Relaxed crystal structures

KNa3U4O12 (Im-3), relaxed in r2SCAN+U:
{"group": "Im-3", "cell": {"a": 8.351}, "sites": [["K", "2a", 0, 0, 0], ["Na", "6b", 0, 0.5, 0.5], ["U", "8c", 0.25, 0.25, 0.25], ["O", "24g", 0, 0.292, 0.2007]]}

NaU2O6 (R3), relaxed in r2SCAN+U:
{"group": "R3", "cell": {"a": 5.782, "c": 14.533}, "sites": [["Na", "3a", 0, 0, 0.275], ["U", "3a", 0, 0, 0.0084], ["U", "3a", 0, 0, 0.5095], ["O", "9b", 0.4057, -0.0057, 0.2573], ["O", "9b", 0.5741, 1.0109, 0.7578]]}

LiU2O6 (R3), relaxed in r2SCAN+U:
{"group": "R3", "cell": {"a": 5.462, "c": 14.77}, "sites": [["Li", "3a", 0, 0, 0.262], ["U", "3a", 0, 0, -0.021], ["U", "3a", 0, 0, 0.481], ["O", "9b", 0.3529, 0.9934, 0.2286], ["O", "9b", 0.6163, 0.0167, 0.727]]}

KLi3U4O12 (Im-3), relaxed in r2SCAN+U:
{"group": "Im-3", "cell": {"a": 8.125}, "sites": [["K", "2a", 0, 0, 0], ["Li", "6b", 0, 0.5, 0.5], ["U", "8c", 0.25, 0.25, 0.25], ["O", "24g", 0, 0.3066, 0.1804]]}

UO2(OH) (I4/m), relaxed in r2SCAN+U:
{"group": "I4/m", "cell": {"a": 8.212, "c": 8.77}, "sites": [["U", "8f", 0.25, 0.25, 0.25], ["O", "8h", 0.1688, 0.1797, 0], ["O", "16i", 0.0184, 0.2562, 0.2988], ["H", "8h", 0.0493, 0.1829, 0]]}

U2O5(OH) (C2/m), relaxed in r2SCAN+U:
{"group": "I2/m", "cell": {"a": 8.12, "b": 8.409, "c": 8.39, "beta": 89.99}, "sites": [["U", "4e", 0.25, 0.25, 0.25], ["U", "4f", 0.75, 0.25, 0.25], ["O", "4i", 0.1493, 0, 0.2419], ["O", "4i", 0.8137, 0, 0.2437], ["O", "8j", 0.0174, 0.31, 0.2531], ["O", "8j", 0.7516, 0.2569, 0.0227], ["H", "4i", 0.0271, 0, 0.2412]]}

KU4O9(OH)3 (R3), relaxed in r2SCAN+U:
{"group": "R3", "cell": {"a": 11.802, "c": 7.21}, "sites": [["K", "3a", 0, 0, 0], ["U", "3a", 0, 0, 0.5114], ["U", "9b", 0.3336, 0.1584, 0.1756], ["O", "9b", 0.1607, 0.0346, 0.3249], ["O", "9b", 0.8343, 0.9517, 0.6907], ["O", "9b", 0.0453, 0.7881, 0.1044], ["O", "9b", 0.9697, 0.2256, 0.9526], ["H", "9b", 0.0923, 0.851, 0.2034]]}

AlU3O6(OH)6 (R-3), relaxed in r2SCAN+U:
{"group": "R-3", "cell": {"a": 11.55, "c": 6.652}, "sites": [["Al", "3b", 0, 0, 0.5], ["U", "9d", 0.5, 0, 0.5], ["O", "18f", 0.1433, 0.0155, 0.3345], ["O", "18f", 0.0441, 0.7815, 0.0732], ["H", "18f", 0.1084, 0.9321, 0.2597]]}

AlU3O6(OH)6 (R-3), relaxed in r2SCAN:
{"group": "R-3", "cell": {"a": 11.532, "c": 6.653}, "sites": [["Al", "3b", 0, 0, 0.5], ["U", "9d", 0.5, 0, 0.5], ["O", "18f", 0.1435, 0.0154, 0.3345], ["O", "18f", 0.0432, 0.7809, 0.0735], ["H", "18f", 0.1086, 0.9317, 0.2601]]}

ScU3O6(OH)6 (R-3), relaxed in r2SCAN+U:
{"group": "R-3", "cell": {"a": 11.592, "c": 6.865}, "sites": [["Sc", "3b", 0, 0, 0.5], ["U", "9d", 0.5, 0, 0.5], ["O", "18f", 0.1514, 0.0074, 0.322], ["O", "18f", 0.0447, 0.7817, 0.0691], ["H", "18f", 0.116, 0.9256, 0.2446]]}

U3WO9(OH)3 (R3), relaxed in r2SCAN+U:
{"group": "R3", "cell": {"a": 11.322, "c": 6.797}, "sites": [["W", "3a", 0, 0, 0.495], ["U", "9b", 0.3317, 0.1604, 0.1517], ["O", "9b", 0.1504, 0.0252, 0.3042], ["O", "9b", 0.8457, 0.9627, 0.6355], ["O", "9b", 0.0542, 0.7953, 0.1006], ["O", "9b", 0.9621, 0.222, 0.9056], ["H", "9b", 0.0912, 0.8795, 0.1862]]}

AlU3O6(OH)6 (R-3), relaxed in r2SCAN+U:
{"group": "R-3", "cell": {"a": 10.675, "c": 15.131}, "sites": [["Al", "3a", 0, 0, 0], ["Al", "3b", 0, 0, 0.5], ["U", "9d", 0.5, 0, 0.5], ["U", "9e", 0.5, 0, 0], ["O", "18f", 0.1484, 0.1456, 0.0735], ["O", "18f", 0.9873, 0.1442, 0.5692], ["O", "18f", 0.321, 0.3176, 0.2365], ["O", "18f", 0.1889, 0.9951, 0.2598], ["H", "18f", 0.1339, 0.2281, 0.0743], ["H", "18f", 0.0089, 0.218, 0.5245]]}

AlU3O6(OH)6 (R-3), relaxed in r2SCAN+U:
{"group": "R-3", "cell": {"a": 11.129, "c": 7.305}, "sites": [["Al", "3b", 0, 0, 0.5], ["U", "9d", 0.5, 0, 0.5], ["O", "18f", 0.1505, 0.0172, 0.3525], ["O", "18f", 0.0278, 0.7628, 0.0765], ["H", "18f", 0.1791, 0.9563, 0.4081]]}
